Relaxed structures from a DFT study of cyclo[CCHCHCHCHCH] adsorbed on Si-terminated TiSi(210) (axes b < c < a)

They can include metastable forms and reference structures, such as a clean host or a free molecule. Learned potentials proposed many of the starting structures, and made any amorphous part.

A slab (C6H5Si32Ti32), relaxed in rev-vdW-DF2 with the first 36 atoms held:
75
Lattice="10.9641 0 0 -4.5495 8.8918 0 0 0 25" pbc="T T F"
Si -0.157 1.901 6
Si 4.657 3.206 6
Si -2.432 6.347 6
Si 2.382 7.652 6
Ti 2.087 3.151 6.142
Ti 6.984 4.295 6.142
Ti -0.188 7.597 6.142
Ti 4.709 8.741 6.142
Ti 1.447 0.019 6.636
Ti 6.344 1.162 6.636
Ti -0.828 4.465 6.636
Ti 4.069 5.608 6.636
Si 3.774 1.107 6.778
Si 8.588 2.413 6.778
Si 1.499 5.553 6.778
Si 6.313 6.859 6.778
Si 8.401 0.67 8.426
Si 2.251 1.975 8.426
Si 6.126 5.116 8.426
Si -0.024 6.421 8.426
Ti -0.319 1.92 8.568
Ti 4.578 3.064 8.568
Ti -2.594 6.366 8.568
Ti 2.303 7.51 8.568
Ti 7.73 3.234 9.062
Ti 1.663 4.377 9.062
Ti 5.455 7.68 9.062
Ti -0.612 8.823 9.062
Si 6.182 1.181 9.204
Si -0.907 4.322 9.204
Si 3.907 5.627 9.204
Si -3.182 8.768 9.204
Si -0.155 0.744 10.852
Si 3.72 3.885 10.852
Si -2.43 5.19 10.852
Si 1.445 8.331 10.852
Ti 8.227 0.703 11.037
Ti 2.177 1.821 11.037
Ti 5.952 5.151 11.025
Ti -0.1 6.263 11.034
Ti 5.32 1.997 11.512
Ti -0.749 3.135 11.499
Ti 3.039 6.445 11.503
Ti -3.035 7.575 11.536
Si 7.62 3.146 11.623
Si 1.518 4.342 11.614
Si 5.341 7.583 11.642
Si -0.763 8.79 11.623
Ti -0.239 0.663 13.34
Ti 3.587 3.927 13.345
Ti -2.506 5.076 13.397
Ti 1.323 8.373 13.353
Si 1.315 2.732 13.512
Si 6.162 3.92 13.465
Si -0.95 7.184 13.485
Si 3.897 8.372 13.509
Ti 0.669 5.276 13.745
Ti 2.99 0.877 13.762
Ti 7.873 1.911 13.761
Ti 5.595 6.363 13.83
Si 5.264 1.851 14.199
Si -0.922 3.171 14.16
Si 2.947 6.284 14.17
Si -3.176 7.806 14.266
C 7.449 6.465 15.581
H -1.505 5.688 15.897
H 5.407 7.191 15.942
C -2.567 5.537 16.096
C 6.121 6.361 16.109
C 8.007 4.497 16.943
C 5.739 5.308 16.945
H 8.765 3.801 17.309
C 6.675 4.351 17.339
H 4.706 5.253 17.295
H 6.378 3.523 17.983

A slab (C6H5Si32Ti32), relaxed in rev-vdW-DF2 with the first 36 atoms held:
75
Lattice="10.9641 0 0 -4.5495 8.8918 0 0 0 25" pbc="T T F"
Si -0.157 1.901 6
Si 4.657 3.206 6
Si -2.432 6.347 6
Si 2.382 7.652 6
Ti 2.087 3.151 6.142
Ti 6.984 4.295 6.142
Ti -0.188 7.597 6.142
Ti 4.709 8.741 6.142
Ti 1.447 0.019 6.636
Ti 6.344 1.162 6.636
Ti -0.828 4.465 6.636
Ti 4.069 5.608 6.636
Si 3.774 1.107 6.778
Si 8.588 2.413 6.778
Si 1.499 5.553 6.778
Si 6.313 6.859 6.778
Si 8.401 0.67 8.426
Si 2.251 1.975 8.426
Si 6.126 5.116 8.426
Si -0.024 6.421 8.426
Ti -0.319 1.92 8.568
Ti 4.578 3.064 8.568
Ti -2.594 6.366 8.568
Ti 2.303 7.51 8.568
Ti 7.73 3.234 9.062
Ti 1.663 4.377 9.062
Ti 5.455 7.68 9.062
Ti -0.612 8.823 9.062
Si 6.182 1.181 9.204
Si -0.907 4.322 9.204
Si 3.907 5.627 9.204
Si -3.182 8.768 9.204
Si -0.155 0.744 10.852
Si 3.72 3.885 10.852
Si -2.43 5.19 10.852
Si 1.445 8.331 10.852
Ti 8.226 0.704 11.037
Ti 2.177 1.821 11.037
Ti 5.952 5.151 11.025
Ti -0.1 6.263 11.034
Ti 5.319 1.997 11.512
Ti -0.75 3.135 11.499
Ti 3.038 6.445 11.503
Ti -3.036 7.574 11.536
Si 7.62 3.146 11.623
Si 1.517 4.342 11.614
Si 5.34 7.584 11.641
Si -0.764 8.789 11.623
Ti -0.239 0.663 13.34
Ti 3.586 3.927 13.345
Ti -2.508 5.076 13.398
Ti 1.321 8.373 13.353
Si 1.314 2.731 13.512
Si 6.16 3.92 13.464
Si -0.95 7.184 13.488
Si 3.896 8.372 13.508
Ti 0.668 5.275 13.745
Ti 2.989 0.876 13.762
Ti 7.872 1.911 13.761
Ti 5.592 6.363 13.828
Si 5.263 1.851 14.199
Si -0.922 3.171 14.16
Si 2.946 6.285 14.169
Si -3.176 7.803 14.265
C 7.437 6.465 15.579
H -1.528 5.658 15.893
H 5.404 7.214 15.935
C -2.591 5.522 16.094
C 6.107 6.376 16.105
C 7.967 4.488 16.939
C 5.711 5.328 16.94
H 8.715 3.78 17.304
C 6.633 4.359 17.335
H 4.677 5.288 17.289
H 6.325 3.535 17.98

A slab (C6H5Si32Ti32), relaxed in rev-vdW-DF2 with the first 36 atoms held:
75
Lattice="10.9641 0 0 -4.5495 8.8918 0 0 0 25" pbc="T T F"
Si -0.157 1.901 6
Si 4.657 3.206 6
Si -2.432 6.347 6
Si 2.382 7.652 6
Ti 2.087 3.151 6.142
Ti 6.984 4.295 6.142
Ti -0.188 7.597 6.142
Ti 4.709 8.741 6.142
Ti 1.447 0.019 6.636
Ti 6.344 1.162 6.636
Ti -0.828 4.465 6.636
Ti 4.069 5.608 6.636
Si 3.774 1.107 6.778
Si 8.588 2.413 6.778
Si 1.499 5.553 6.778
Si 6.313 6.859 6.778
Si 8.401 0.67 8.426
Si 2.251 1.975 8.426
Si 6.126 5.116 8.426
Si -0.024 6.421 8.426
Ti -0.319 1.92 8.568
Ti 4.578 3.064 8.568
Ti -2.594 6.366 8.568
Ti 2.303 7.51 8.568
Ti 7.73 3.234 9.062
Ti 1.663 4.377 9.062
Ti 5.455 7.68 9.062
Ti -0.612 8.823 9.062
Si 6.182 1.181 9.204
Si -0.907 4.322 9.204
Si 3.907 5.627 9.204
Si -3.182 8.768 9.204
Si -0.155 0.744 10.852
Si 3.72 3.885 10.852
Si -2.43 5.19 10.852
Si 1.445 8.331 10.852
Ti 8.226 0.696 11.043
Ti 2.174 1.819 11.032
Ti 5.953 5.145 11.03
Ti -0.1 6.267 11.04
Ti 5.313 2.001 11.499
Ti -0.755 3.141 11.511
Ti 3.05 6.432 11.526
Ti -3.025 7.588 11.498
Si 7.617 3.138 11.62
Si 1.519 4.337 11.618
Si 5.345 7.578 11.637
Si -0.759 8.788 11.61
Ti -0.223 0.635 13.343
Ti -2.493 5.079 13.349
Ti 3.578 3.929 13.396
Ti 1.286 8.407 13.354
Si 1.288 2.725 13.508
Si 6.178 3.92 13.474
Si -0.974 7.185 13.518
Si 3.884 8.387 13.48
Ti 2.928 0.827 13.738
Ti 0.577 5.239 13.725
Ti 7.84 1.91 13.77
Ti 5.598 6.356 13.824
Si 5.22 1.846 14.162
Si -0.961 3.168 14.196
Si 2.808 6.358 14.22
Si -3.203 7.644 14.165
C 3.918 5.674 15.612
H 2.706 3.87 15.839
H 5.218 7.403 15.946
C 3.642 4.37 16.118
C 5.066 6.332 16.147
C 4.5 3.745 17.02
C 5.935 5.68 17.032
H 4.257 2.743 17.38
H 6.815 6.213 17.399
C 5.664 4.382 17.461
H 6.34 3.879 18.153

A slab (C6H5Si32Ti32), relaxed in rev-vdW-DF2 with the first 36 atoms held:
75
Lattice="10.9641 0 0 -4.5495 8.8918 0 0 0 25" pbc="T T F"
Si -0.157 1.901 6
Si 4.657 3.206 6
Si -2.432 6.347 6
Si 2.382 7.652 6
Ti 2.087 3.151 6.142
Ti 6.984 4.295 6.142
Ti -0.188 7.597 6.142
Ti 4.709 8.741 6.142
Ti 1.447 0.019 6.636
Ti 6.344 1.162 6.636
Ti -0.828 4.465 6.636
Ti 4.069 5.608 6.636
Si 3.774 1.107 6.778
Si 8.588 2.413 6.778
Si 1.499 5.553 6.778
Si 6.313 6.859 6.778
Si 8.401 0.67 8.426
Si 2.251 1.975 8.426
Si 6.126 5.116 8.426
Si -0.024 6.421 8.426
Ti -0.319 1.92 8.568
Ti 4.578 3.064 8.568
Ti -2.594 6.366 8.568
Ti 2.303 7.51 8.568
Ti 7.73 3.234 9.062
Ti 1.663 4.377 9.062
Ti 5.455 7.68 9.062
Ti -0.612 8.823 9.062
Si 6.182 1.181 9.204
Si -0.907 4.322 9.204
Si 3.907 5.627 9.204
Si -3.182 8.768 9.204
Si -0.155 0.744 10.852
Si 3.72 3.885 10.852
Si -2.43 5.19 10.852
Si 1.445 8.331 10.852
Ti 8.228 0.697 11.031
Ti 2.174 1.818 11.03
Ti 5.956 5.143 11.04
Ti -0.104 6.264 11.043
Ti 5.317 1.996 11.5
Ti -0.75 3.136 11.499
Ti 3.038 6.44 11.512
Ti -3.028 7.6 11.524
Si 7.617 3.133 11.611
Si 1.519 4.341 11.62
Si 5.34 7.585 11.619
Si -0.759 8.793 11.637
Ti 3.593 3.903 13.35
Ti 1.318 8.344 13.344
Ti -0.205 0.606 13.395
Ti -2.463 5.018 13.352
Si 1.312 2.718 13.478
Si 6.189 3.898 13.518
Si -0.956 7.137 13.482
Si 3.895 8.343 13.503
Ti 7.865 1.89 13.739
Ti 5.518 6.293 13.724
Ti 2.947 0.82 13.827
Ti 0.654 5.241 13.773
Si 5.255 1.825 14.168
Si -0.932 3.156 14.162
Si 2.938 6.262 14.195
Si -3.234 7.452 14.217
C -3.147 8.752 15.61
H 5.644 8.801 15.838
H -0.985 8.816 15.945
C 0.177 0.384 16.119
C 2.601 0.416 16.148
C 0.161 1.44 17.028
C 2.57 1.495 17.041
H -0.798 1.816 17.39
H 3.512 1.905 17.411
C 1.353 2.019 17.473
H 1.331 2.856 18.172

A slab (C6H5Si32Ti32), relaxed in rev-vdW-DF2 with the first 36 atoms held:
75
Lattice="10.9641 0 0 -4.5495 8.8918 0 0 0 25" pbc="T T F"
Si -0.157 1.901 6
Si 4.657 3.206 6
Si -2.432 6.347 6
Si 2.382 7.652 6
Ti 2.087 3.151 6.142
Ti 6.984 4.295 6.142
Ti -0.188 7.597 6.142
Ti 4.709 8.741 6.142
Ti 1.447 0.019 6.636
Ti 6.344 1.162 6.636
Ti -0.828 4.465 6.636
Ti 4.069 5.608 6.636
Si 3.774 1.107 6.778
Si 8.588 2.413 6.778
Si 1.499 5.553 6.778
Si 6.313 6.859 6.778
Si 8.401 0.67 8.426
Si 2.251 1.975 8.426
Si 6.126 5.116 8.426
Si -0.024 6.421 8.426
Ti -0.319 1.92 8.568
Ti 4.578 3.064 8.568
Ti -2.594 6.366 8.568
Ti 2.303 7.51 8.568
Ti 7.73 3.234 9.062
Ti 1.663 4.377 9.062
Ti 5.455 7.68 9.062
Ti -0.612 8.823 9.062
Si 6.182 1.181 9.204
Si -0.907 4.322 9.204
Si 3.907 5.627 9.204
Si -3.182 8.768 9.204
Si -0.155 0.744 10.852
Si 3.72 3.885 10.852
Si -2.43 5.19 10.852
Si 1.445 8.331 10.852
Ti 8.227 0.7 11.03
Ti 2.175 1.821 11.041
Ti 5.951 5.143 11.043
Ti -0.101 6.265 11.032
Ti 5.326 1.987 11.527
Ti -0.75 3.143 11.498
Ti 3.038 6.447 11.5
Ti -3.029 7.587 11.511
Si 7.62 3.133 11.636
Si 1.516 4.343 11.61
Si 5.342 7.584 11.62
Si -0.755 8.783 11.619
Ti -0.218 0.634 13.35
Ti -2.497 5.082 13.342
Ti 3.561 3.962 13.354
Ti 1.304 8.376 13.395
Si 1.302 2.739 13.518
Si 6.159 3.943 13.476
Si -0.986 7.172 13.51
Si 3.904 8.368 13.476
Ti 2.854 0.794 13.727
Ti 0.655 5.274 13.739
Ti 7.875 1.914 13.824
Ti 5.566 6.357 13.771
Si 5.084 1.913 14.221
Si -0.927 3.2 14.164
Si 2.947 6.294 14.164
Si -3.235 7.615 14.196
C 6.2 1.248 15.618
H 0.468 8.316 15.847
H 7.475 2.996 15.939
C 7.337 1.925 16.15
C 1.394 8.833 16.128
C 8.214 1.293 17.04
C 2.26 8.227 17.037
H 9.085 1.842 17.406
H 2.033 7.223 17.4
C 3.412 8.886 17.478
H 4.093 8.398 18.176
